Relaxed structures from a DFT study of Hf(NEtMe)4 adsorbed on bare Mo(110)

They can include metastable forms and reference structures, such as a clean host or a free molecule. Learned potentials proposed many of the starting structures, and made any amorphous part.

A slab (C12H32HfMo88N4), relaxed in r2SCAN+rVV10 with the first 44 atoms held:
137
Lattice="12.9631 0 0 -6.1003 11.8623 0 0 0 31" pbc="T T F"
Mo 6.482 0 5
Mo 9.15 0.539 5
Mo 11.819 1.078 5
Mo 1.525 1.618 5
Mo 4.194 2.157 5
Mo 6.863 2.696 5
Mo 9.532 3.235 5
Mo -0.762 3.774 5
Mo 1.906 4.314 5
Mo 4.575 4.853 5
Mo 7.244 5.392 5
Mo -3.05 5.931 5
Mo -0.381 6.47 5
Mo 2.288 7.01 5
Mo 4.957 7.549 5
Mo 7.625 8.088 5
Mo -2.669 8.627 5
Mo 0 9.166 5
Mo 2.669 9.706 5
Mo 5.338 10.245 5
Mo -4.957 10.784 5
Mo -2.288 11.323 5
Mo 0 0 7.223
Mo 2.669 0.539 7.223
Mo 5.338 1.078 7.223
Mo 8.007 1.618 7.223
Mo 10.676 2.157 7.223
Mo 0.381 2.696 7.223
Mo 3.05 3.235 7.223
Mo 5.719 3.774 7.223
Mo 8.388 4.314 7.223
Mo -1.906 4.853 7.223
Mo 0.763 5.392 7.223
Mo 3.431 5.931 7.223
Mo 6.1 6.47 7.223
Mo 8.769 7.01 7.223
Mo -1.525 7.549 7.223
Mo 1.144 8.088 7.223
Mo 3.813 8.627 7.223
Mo 6.482 9.166 7.223
Mo -3.813 9.706 7.223
Mo -1.144 10.245 7.223
Mo 1.525 10.784 7.223
Mo 4.194 11.323 7.223
Mo 11.818 1.08 9.443
Mo 6.488 0.001 9.457
Mo 9.142 0.521 9.473
Mo 1.524 1.615 9.459
Mo 4.193 2.155 9.462
Mo 6.869 2.696 9.464
Mo 9.531 3.233 9.452
Mo -0.763 3.778 9.451
Mo 1.901 4.308 9.456
Mo 4.575 4.848 9.457
Mo 7.241 5.395 9.458
Mo -3.048 5.937 9.459
Mo -0.368 6.481 9.474
Mo 2.302 7.019 9.47
Mo 4.953 7.553 9.457
Mo 7.624 8.094 9.46
Mo -2.667 8.622 9.455
Mo 0.012 9.179 9.476
Mo 2.65 9.688 9.459
Mo 5.315 10.233 9.477
Mo -4.96 10.779 9.454
Mo -2.287 11.321 9.455
Mo -1.176 10.265 11.549
Mo -0.001 0.019 11.583
Mo 2.651 0.544 11.59
Mo 5.331 1.101 11.571
Mo 8.017 1.655 11.59
Mo 10.69 2.168 11.583
Mo 0.378 2.682 11.598
Mo 3.055 3.22 11.6
Mo 5.72 3.766 11.589
Mo 8.4 4.322 11.606
Mo -1.923 4.833 11.591
Mo 0.746 5.341 11.6
Mo 3.45 5.89 11.551
Mo 6.126 6.458 11.563
Mo 8.77 7.004 11.591
Mo -1.575 7.535 11.616
Mo 6.511 9.19 11.603
Mo -3.825 9.725 11.592
Mo 4.178 11.315 11.573
Mo 1.156 8.084 11.717
Mo 3.824 8.589 11.751
Mo 1.512 10.799 11.759
H 0.356 5.556 13.781
H -1.289 7 13.848
H -1.069 8.767 13.754
H 8.007 1.425 13.873
N 0.71 7.655 13.94
H 6.313 9.019 13.862
H 10.241 0.286 13.986
N 4.261 8.52 14.022
H 5.664 0.422 14.127
H 3.868 6.424 14.077
H 5.575 6.857 14.128
H 5.208 10.389 14.084
H -0.619 10.531 14.054
N 1.404 11.216 14.068
H 2.054 6.011 14.153
C 1.017 6.278 14.335
C -0.711 7.865 14.27
Hf 2.207 9.22 14.271
C 5.398 9.369 14.414
C 4.572 7.157 14.479
C -0.004 11.331 14.476
C 8.17 0.57 14.575
C 9.638 0.439 14.892
H 10.003 1.365 15.342
H 0.786 6.075 15.388
H 7.645 0.897 15.482
H 4.571 7.068 15.572
H -0.118 11.3 15.569
H 3.722 11.481 15.593
C -1.078 7.98 15.743
H -2.147 8.186 15.824
C 5.769 9.366 15.893
H 6.485 10.169 16.079
H 2.501 7.206 16.249
H 6.232 8.43 16.206
H -0.525 8.797 16.21
H -0.872 7.062 16.296
N 2.124 9.281 16.353
H 4.881 9.539 16.506
H 1.503 11.208 16.811
C 2.354 7.996 16.99
C 1.754 10.285 17.334
H 1.494 7.695 17.61
H 3.246 7.984 17.632
H 0.838 9.965 17.864
H 3.738 10.965 17.911
C 2.82 10.605 18.381
H 3.069 9.737 18.992
H 2.457 11.385 19.053

A slab (C12H32HfMo88N4), relaxed in r2SCAN+rVV10 with the first 44 atoms held:
137
Lattice="12.9631 0 0 -6.1003 11.8623 0 0 0 31" pbc="T T F"
Mo 6.482 0 5
Mo 9.15 0.539 5
Mo 11.819 1.078 5
Mo 1.525 1.618 5
Mo 4.194 2.157 5
Mo 6.863 2.696 5
Mo 9.532 3.235 5
Mo -0.762 3.774 5
Mo 1.906 4.314 5
Mo 4.575 4.853 5
Mo 7.244 5.392 5
Mo -3.05 5.931 5
Mo -0.381 6.47 5
Mo 2.288 7.01 5
Mo 4.957 7.549 5
Mo 7.625 8.088 5
Mo -2.669 8.627 5
Mo 0 9.166 5
Mo 2.669 9.706 5
Mo 5.338 10.245 5
Mo -4.957 10.784 5
Mo -2.288 11.323 5
Mo 0 0 7.223
Mo 2.669 0.539 7.223
Mo 5.338 1.078 7.223
Mo 8.007 1.618 7.223
Mo 10.676 2.157 7.223
Mo 0.381 2.696 7.223
Mo 3.05 3.235 7.223
Mo 5.719 3.774 7.223
Mo 8.388 4.314 7.223
Mo -1.906 4.853 7.223
Mo 0.763 5.392 7.223
Mo 3.431 5.931 7.223
Mo 6.1 6.47 7.223
Mo 8.769 7.01 7.223
Mo -1.525 7.549 7.223
Mo 1.144 8.088 7.223
Mo 3.813 8.627 7.223
Mo 6.482 9.166 7.223
Mo -3.813 9.706 7.223
Mo -1.144 10.245 7.223
Mo 1.525 10.784 7.223
Mo 4.194 11.323 7.223
Mo 11.819 1.077 9.448
Mo -0.382 6.466 9.45
Mo -4.954 10.787 9.44
Mo 9.158 0.54 9.465
Mo 1.525 1.622 9.45
Mo 4.19 2.152 9.456
Mo 6.867 2.692 9.462
Mo 9.528 3.239 9.46
Mo -0.76 3.778 9.455
Mo 1.921 4.324 9.47
Mo 4.591 4.864 9.473
Mo 7.237 5.393 9.456
Mo -3.054 5.938 9.462
Mo 2.296 7.02 9.471
Mo 4.934 7.528 9.468
Mo 7.602 8.078 9.477
Mo -2.667 8.625 9.452
Mo 0.001 9.163 9.455
Mo 2.674 9.706 9.46
Mo 5.328 10.227 9.472
Mo -2.288 11.322 9.46
Mo 0.38 11.861 9.464
Mo 6.485 9.155 11.548
Mo 0.035 0.013 11.577
Mo 2.671 0.522 11.601
Mo 5.345 1.067 11.598
Mo 8.007 1.614 11.591
Mo 10.689 2.17 11.605
Mo 0.362 2.67 11.59
Mo 3.037 3.185 11.592
Mo 5.745 3.753 11.554
Mo 8.404 4.313 11.584
Mo -1.914 4.845 11.588
Mo 0.72 5.377 11.601
Mo 8.796 7.02 11.575
Mo -1.535 7.566 11.594
Mo 1.112 8.103 11.555
Mo -3.801 9.721 11.59
Mo -1.156 10.243 11.595
Mo 1.51 10.798 11.576
Mo 4.219 11.351 11.592
Mo 3.444 5.942 11.731
Mo 6.107 6.451 11.787
Mo 3.76 8.62 11.753
H 0.95 4.931 13.646
H 2.711 3.352 13.756
H 5.558 10.21 13.771
H 4.046 11.181 13.764
N 2.984 5.468 13.928
H 1.271 6.671 13.998
H 8.352 7.593 14.028
H 4.407 3.898 14.057
N 6.502 6.556 14.094
N 3.802 9.115 14.096
H 6.942 8.607 14.191
H 2.001 10.239 14.198
C 3.362 4.103 14.289
H 6.451 4.442 14.265
H 8.07 5.139 14.258
C 1.568 5.654 14.266
Hf 4.428 7.075 14.31
C 4.594 10.336 14.276
H 1.791 8.507 14.421
C 7.038 5.291 14.618
C 7.374 7.661 14.55
C 2.457 9.342 14.649
H 3.189 3.871 15.345
H 5.436 11.783 15.585
H 7.058 5.271 15.713
C 1.138 5.359 15.698
H 2.471 9.48 15.735
C 4.872 10.852 15.681
H 0.116 5.717 15.835
H 1.144 4.291 15.92
C 7.635 7.762 16.049
H 4.91 5.017 16.182
H 8.155 8.701 16.248
H 5.481 10.145 16.247
H 3.963 11.074 16.242
H 1.79 5.877 16.401
N 4.241 7.013 16.388
H 8.271 6.954 16.41
H 6.7 7.753 16.613
C 4.597 5.723 16.955
H 3.928 8.967 17.02
C 3.956 7.967 17.445
H 3.767 5.242 17.493
H 1.791 7.834 17.542
H 5.438 5.813 17.661
C 2.651 7.733 18.206
H 4.789 7.966 18.17
H 2.613 6.745 18.666
H 2.548 8.47 19.006

A slab (C12H32HfMo88N4), relaxed in r2SCAN+rVV10 with the first 44 atoms held:
137
Lattice="12.9631 0 0 -6.1003 11.8623 0 0 0 31" pbc="T T F"
Mo 6.482 0 5
Mo 9.15 0.539 5
Mo 11.819 1.078 5
Mo 1.525 1.618 5
Mo 4.194 2.157 5
Mo 6.863 2.696 5
Mo 9.532 3.235 5
Mo -0.762 3.774 5
Mo 1.906 4.314 5
Mo 4.575 4.853 5
Mo 7.244 5.392 5
Mo -3.05 5.931 5
Mo -0.381 6.47 5
Mo 2.288 7.01 5
Mo 4.957 7.549 5
Mo 7.625 8.088 5
Mo -2.669 8.627 5
Mo 0 9.166 5
Mo 2.669 9.706 5
Mo 5.338 10.245 5
Mo -4.957 10.784 5
Mo -2.288 11.323 5
Mo 0 0 7.223
Mo 2.669 0.539 7.223
Mo 5.338 1.078 7.223
Mo 8.007 1.618 7.223
Mo 10.676 2.157 7.223
Mo 0.381 2.696 7.223
Mo 3.05 3.235 7.223
Mo 5.719 3.774 7.223
Mo 8.388 4.314 7.223
Mo -1.906 4.853 7.223
Mo 0.763 5.392 7.223
Mo 3.431 5.931 7.223
Mo 6.1 6.47 7.223
Mo 8.769 7.01 7.223
Mo -1.525 7.549 7.223
Mo 1.144 8.088 7.223
Mo 3.813 8.627 7.223
Mo 6.482 9.166 7.223
Mo -3.813 9.706 7.223
Mo -1.144 10.245 7.223
Mo 1.525 10.784 7.223
Mo 4.194 11.323 7.223
Mo 7.247 5.382 9.449
Mo -3.029 5.93 9.434
Mo 4.957 7.553 9.449
Mo 5.327 10.255 9.435
Mo -4.962 10.784 9.447
Mo 6.478 -0.001 9.455
Mo 9.141 0.547 9.466
Mo 11.822 1.079 9.46
Mo 1.53 1.612 9.463
Mo 4.196 2.159 9.464
Mo 6.856 2.697 9.465
Mo 9.53 3.232 9.457
Mo -0.756 3.77 9.463
Mo 1.907 4.318 9.461
Mo 4.594 4.873 9.491
Mo -0.383 6.469 9.451
Mo 2.289 7.007 9.466
Mo 7.628 8.094 9.454
Mo -2.672 8.625 9.456
Mo -0.005 9.162 9.469
Mo 2.672 9.709 9.456
Mo -2.311 11.299 9.485
Mo 8.766 6.989 11.534
Mo 2.665 0.541 11.586
Mo 5.34 1.082 11.613
Mo 8.009 1.608 11.587
Mo 10.681 2.146 11.608
Mo 0.384 2.699 11.587
Mo 3.033 3.22 11.612
Mo 5.696 3.762 11.616
Mo 8.407 4.304 11.583
Mo -1.896 4.861 11.556
Mo 0.767 5.383 11.606
Mo 3.393 5.928 11.585
Mo 1.149 8.104 11.557
Mo 3.817 8.647 11.583
Mo 6.478 9.166 11.566
Mo -1.137 10.28 11.56
Mo 1.518 10.791 11.612
Mo 4.206 11.32 11.572
Mo 6.864 11.857 11.596
Mo -1.546 7.548 11.671
Mo 6.149 6.531 11.773
Mo -3.863 9.625 11.847
H -0.88 8.385 13.506
H 5.342 4.255 13.72
H 3.73 6.14 13.948
N 5.866 6.308 13.92
H -2.3 7.307 13.995
H 4.387 7.812 14.027
N -3.765 9.565 14.044
H 7.055 4.599 14.147
H 9.079 4.899 14.065
C 6.029 4.91 14.343
Hf 7.624 7.821 14.317
C -1.646 8.138 14.291
H 5.643 10.156 14.334
H -5.264 11.058 14.266
C 4.552 6.782 14.353
H -3.603 11.665 14.389
H -1.826 10.274 14.457
C -4.269 10.82 14.638
C -2.434 9.377 14.677
H -2.442 5.397 14.905
C 9.437 5.236 15.049
H -1.025 7.78 15.114
N 8.787 6.502 15.357
H 4.433 6.761 15.442
C 5.604 9.911 15.401
H 4.554 9.674 15.635
H 9.69 3.202 15.668
N 6.475 8.791 15.708
H -4.318 10.74 15.734
C 5.66 4.571 15.784
H -2.573 9.378 15.767
H 5.939 3.535 15.981
H 4.589 4.662 15.969
H 5.872 10.822 15.954
C 9.249 4.119 16.065
H 8.195 3.932 16.266
H 6.199 5.216 16.481
C 9.247 7.032 16.635
H -2.619 7.036 16.691
H -4.053 8.064 16.775
H 9.744 4.342 17.012
C 6.254 8.299 17.061
H 6.763 7.339 17.182
H 5.179 8.093 17.2
H 8.873 6.454 17.49
H 7.773 9.489 18.061
H 6.156 10.191 18.132
C 6.711 9.253 18.162
H 6.552 8.804 19.145

The free adsorbate (C12H32HfN4), relaxed in r2SCAN+rVV10:
49
C12H32HfN4
Hf -0.184 -0.013 -0.187
C 3.637 -0.85 0.71
C 2.861 0.227 -0.043
N 1.734 -0.275 -0.81
C 2.124 -0.979 -2.014
H 2.972 -1.374 1.4
H 4.067 -1.583 0.027
H 4.456 -0.411 1.284
H 3.545 0.779 -0.708
H 2.49 0.963 0.683
H 1.238 -1.298 -2.569
H 2.719 -0.334 -2.679
H 2.722 -1.878 -1.812
C 1.324 0.954 3.553
C 0.145 1.152 2.602
N -0.239 -0.037 1.859
C -0.773 -1.088 2.699
H 2.194 0.572 3.014
H 1.082 0.245 4.345
H 1.598 1.898 4.027
H -0.717 1.531 3.179
H 0.396 1.943 1.883
H -0.022 -1.525 3.372
H -1.169 -1.9 2.085
H -1.599 -0.721 3.33
C 0.869 2.672 -2.293
C -0.487 2.891 -1.648
N -0.91 1.775 -0.833
C -2.221 2.006 -0.249
H 0.859 1.784 -2.928
H 1.645 2.529 -1.539
H 1.14 3.531 -2.908
H -0.459 3.811 -1.04
H -1.237 3.079 -2.434
H -2.527 1.158 0.38
H -2.997 2.132 -1.019
H -2.238 2.9 0.391
C -3.787 -1.988 -0.965
C -2.561 -1.469 -1.713
N -1.336 -1.503 -0.939
C -0.836 -2.841 -0.681
H -3.943 -1.416 -0.048
H -3.677 -3.039 -0.694
H -4.682 -1.899 -1.584
H -2.74 -0.433 -2.019
H -2.432 -2.05 -2.641
H -0.682 -3.403 -1.614
H -1.498 -3.436 -0.038
H 0.137 -2.792 -0.173

A slab (C12H32HfMo88N4), relaxed in rev-vdW-DF2 with the first 44 atoms held:
137
Lattice="12.98 0 0 -6.1082 11.8777 0 0 0 31.0403" pbc="T T F"
Mo 6.49 0 5.006
Mo 9.162 0.54 5.006
Mo 11.834 1.079 5.006
Mo 1.527 1.62 5.006
Mo 4.199 2.16 5.006
Mo 6.872 2.7 5.006
Mo 9.544 3.239 5.006
Mo -0.763 3.779 5.006
Mo 1.909 4.32 5.006
Mo 4.581 4.859 5.006
Mo 7.253 5.399 5.006
Mo -3.054 5.939 5.006
Mo -0.382 6.478 5.006
Mo 2.291 7.019 5.006
Mo 4.963 7.559 5.006
Mo 7.635 8.098 5.006
Mo -2.673 8.638 5.006
Mo 0 9.178 5.006
Mo 2.673 9.719 5.006
Mo 5.345 10.258 5.006
Mo -4.963 10.798 5.006
Mo -2.291 11.338 5.006
Mo 0 0 7.232
Mo 2.672 0.54 7.232
Mo 5.345 1.079 7.232
Mo 8.017 1.62 7.232
Mo 10.69 2.16 7.232
Mo 0.381 2.7 7.232
Mo 3.054 3.239 7.232
Mo 5.726 3.779 7.232
Mo 8.399 4.32 7.232
Mo -1.909 4.859 7.232
Mo 0.764 5.399 7.232
Mo 3.435 5.939 7.232
Mo 6.108 6.478 7.232
Mo 8.78 7.019 7.232
Mo -1.527 7.559 7.232
Mo 1.145 8.098 7.232
Mo 3.818 8.638 7.232
Mo 6.49 9.178 7.232
Mo -3.818 9.719 7.232
Mo -1.146 10.258 7.232
Mo 1.527 10.798 7.232
Mo 4.199 11.338 7.232
Mo 6.499 0 9.47
Mo 9.153 0.521 9.483
Mo 11.832 1.081 9.454
Mo 1.525 1.619 9.469
Mo 4.199 2.158 9.472
Mo 6.878 2.7 9.474
Mo 9.543 3.237 9.462
Mo -0.763 3.783 9.462
Mo 1.903 4.315 9.466
Mo 4.58 4.853 9.467
Mo 7.25 5.401 9.468
Mo -3.051 5.944 9.47
Mo -0.366 6.493 9.486
Mo 2.304 7.032 9.482
Mo 4.958 7.565 9.469
Mo 7.635 8.104 9.47
Mo -2.67 8.634 9.465
Mo 0.015 9.192 9.488
Mo 2.653 9.701 9.472
Mo 5.322 10.243 9.487
Mo -4.967 10.793 9.464
Mo -2.291 11.337 9.465
Mo 0 0.018 11.593
Mo 2.658 0.543 11.602
Mo 5.339 1.103 11.585
Mo 8.026 1.66 11.597
Mo 10.703 2.17 11.594
Mo 0.38 2.685 11.611
Mo 3.059 3.223 11.614
Mo 5.727 3.773 11.603
Mo 8.409 4.329 11.62
Mo -1.929 4.838 11.603
Mo 0.747 5.349 11.606
Mo 3.453 5.899 11.561
Mo 6.133 6.466 11.576
Mo 8.78 7.015 11.604
Mo -1.573 7.545 11.62
Mo 6.521 9.201 11.611
Mo -3.826 9.735 11.605
Mo -1.175 10.277 11.56
Mo 4.178 11.324 11.585
Mo 1.166 8.105 11.75
Mo 3.823 8.596 11.777
Mo 1.512 10.81 11.785
H 0.343 5.567 13.802
H -1.304 7.053 13.836
H -1.043 8.829 13.826
H 6.352 9.03 13.844
H 8.036 1.448 13.902
H 10.277 0.31 13.993
N 0.718 7.671 13.965
N 4.289 8.548 14.043
H 5.69 0.473 14.141
H 2.064 6.014 14.133
H 3.877 6.447 14.134
H 5.599 6.868 14.143
H 5.247 10.423 14.064
H -0.627 10.59 14.081
N 1.415 11.249 14.106
C 1.026 6.286 14.35
C -0.705 7.893 14.304
Hf 2.223 9.244 14.307
C 5.439 9.4 14.41
C 4.599 7.185 14.515
C 0.001 11.388 14.506
C 8.203 0.588 14.611
C 9.678 0.456 14.914
H 10.049 1.388 15.37
H 0.823 6.077 15.416
H 7.684 0.917 15.532
H 4.622 7.112 15.617
H -0.12 11.373 15.608
H 3.768 11.506 15.614
C -1.083 7.939 15.784
H -2.156 8.171 15.866
C 5.844 9.417 15.885
H 6.582 10.218 16.039
H 6.306 8.473 16.207
H -0.91 6.981 16.294
H 2.536 7.165 16.34
H -0.511 8.721 16.305
N 2.151 9.251 16.406
H 4.97 9.616 16.523
H 1.488 11.186 16.839
C 2.388 7.975 17.069
C 1.775 10.273 17.376
H 1.524 7.685 17.705
H 3.285 7.982 17.718
H 0.87 9.939 17.933
H 3.761 11.021 17.908
C 2.854 10.642 18.402
H 3.14 9.788 19.032
H 2.477 11.432 19.069

A slab (C12H32HfMo88N4), relaxed in vdW-DF2 with the first 44 atoms held:
137
Lattice="13.3105 0 0 -6.2638 12.1802 0 0 0 31.8308" pbc="T T F"
Mo 6.656 0 5.134
Mo 9.395 0.553 5.134
Mo 12.136 1.107 5.134
Mo 1.566 1.661 5.134
Mo 4.306 2.215 5.134
Mo 7.047 2.768 5.134
Mo 9.787 3.322 5.134
Mo -0.782 3.875 5.134
Mo 1.957 4.43 5.134
Mo 4.698 4.983 5.134
Mo 7.438 5.536 5.134
Mo -3.132 6.09 5.134
Mo -0.391 6.643 5.134
Mo 2.349 7.198 5.134
Mo 5.09 7.751 5.134
Mo 7.829 8.305 5.134
Mo -2.741 8.858 5.134
Mo 0 9.412 5.134
Mo 2.74 9.966 5.134
Mo 5.481 10.52 5.134
Mo -5.09 11.073 5.134
Mo -2.349 11.626 5.134
Mo 0 0 7.417
Mo 2.74 0.553 7.417
Mo 5.481 1.107 7.417
Mo 8.222 1.661 7.417
Mo 10.962 2.215 7.417
Mo 0.391 2.768 7.417
Mo 3.132 3.322 7.417
Mo 5.872 3.875 7.417
Mo 8.613 4.43 7.417
Mo -1.957 4.983 7.417
Mo 0.783 5.536 7.417
Mo 3.523 6.09 7.417
Mo 6.264 6.643 7.417
Mo 9.004 7.198 7.417
Mo -1.566 7.751 7.417
Mo 1.175 8.305 7.417
Mo 3.915 8.858 7.417
Mo 6.656 9.412 7.417
Mo -3.915 9.966 7.417
Mo -1.175 10.52 7.417
Mo 1.566 11.073 7.417
Mo 4.306 11.626 7.417
Mo 9.382 0.533 9.729
Mo 12.136 1.11 9.7
Mo 1.564 1.661 9.713
Mo 4.308 2.214 9.715
Mo 7.052 2.77 9.716
Mo 9.787 3.319 9.704
Mo -0.787 3.875 9.702
Mo 1.949 4.426 9.711
Mo 4.691 4.978 9.71
Mo 7.433 5.54 9.712
Mo -3.132 6.089 9.707
Mo -0.372 6.663 9.732
Mo 2.366 7.225 9.739
Mo 5.081 7.758 9.715
Mo 7.831 8.311 9.712
Mo -2.738 8.852 9.709
Mo 0.026 9.43 9.743
Mo 2.716 9.945 9.737
Mo 5.455 10.499 9.732
Mo -5.092 11.07 9.705
Mo -2.349 11.622 9.707
Mo 0.401 12.178 9.716
Mo 0.004 0.016 11.887
Mo 2.728 0.553 11.897
Mo 5.468 1.13 11.875
Mo 8.222 1.705 11.877
Mo 10.977 2.225 11.891
Mo 0.39 2.755 11.91
Mo 3.132 3.309 11.908
Mo 5.867 3.874 11.896
Mo 8.621 4.44 11.914
Mo -1.979 4.96 11.895
Mo 0.769 5.485 11.873
Mo 3.536 6.062 11.858
Mo 6.283 6.633 11.873
Mo 9.004 7.192 11.896
Mo -1.609 7.738 11.879
Mo 6.69 9.424 11.879
Mo -3.92 9.977 11.898
Mo -1.199 10.529 11.855
Mo 4.29 11.618 11.868
Mo 1.221 8.336 12.128
Mo 3.907 8.822 12.14
Mo 1.549 11.081 12.116
H 8.156 1.44 14.425
H 0.52 5.782 14.443
H -1.027 9.011 14.418
H 6.408 9.476 14.363
H 10.449 0.406 14.542
H -1.239 7.268 14.465
N 0.782 7.909 14.496
N 4.38 8.845 14.543
H 5.845 0.397 14.624
H -0.573 10.828 14.598
H 5.245 10.773 14.579
N 1.458 11.534 14.647
H 2.192 6.303 14.683
H 4.064 6.725 14.67
H 5.755 7.207 14.657
Hf 2.277 9.515 14.821
C 1.162 6.532 14.939
C -0.659 8.105 14.895
C 5.498 9.775 14.925
C 4.758 7.48 15.033
C 0.009 11.646 15.017
C 8.361 0.625 15.145
C 9.857 0.577 15.445
H 10.171 1.544 15.849
H 1.031 6.391 16.017
H 7.841 0.925 16.064
H 4.79 7.427 16.125
H -0.132 11.651 16.106
H 3.833 11.989 16.184
C -0.979 8.181 16.404
C 5.888 9.832 16.418
H -2.055 8.336 16.518
H 6.6 10.651 16.556
H 6.373 8.914 16.754
H -0.719 7.263 16.933
H -0.457 9.012 16.879
H 2.779 7.419 16.977
N 2.26 9.486 16.955
H 5.018 10.019 17.048
H 1.446 11.38 17.365
C 2.584 8.235 17.672
C 1.799 10.512 17.917
H 1.748 7.923 18.318
H 3.474 8.33 18.309
H 3.723 11.426 18.441
H 0.932 10.122 18.479
C 2.853 10.995 18.942
H 3.198 10.188 19.59
H 2.414 11.766 19.58
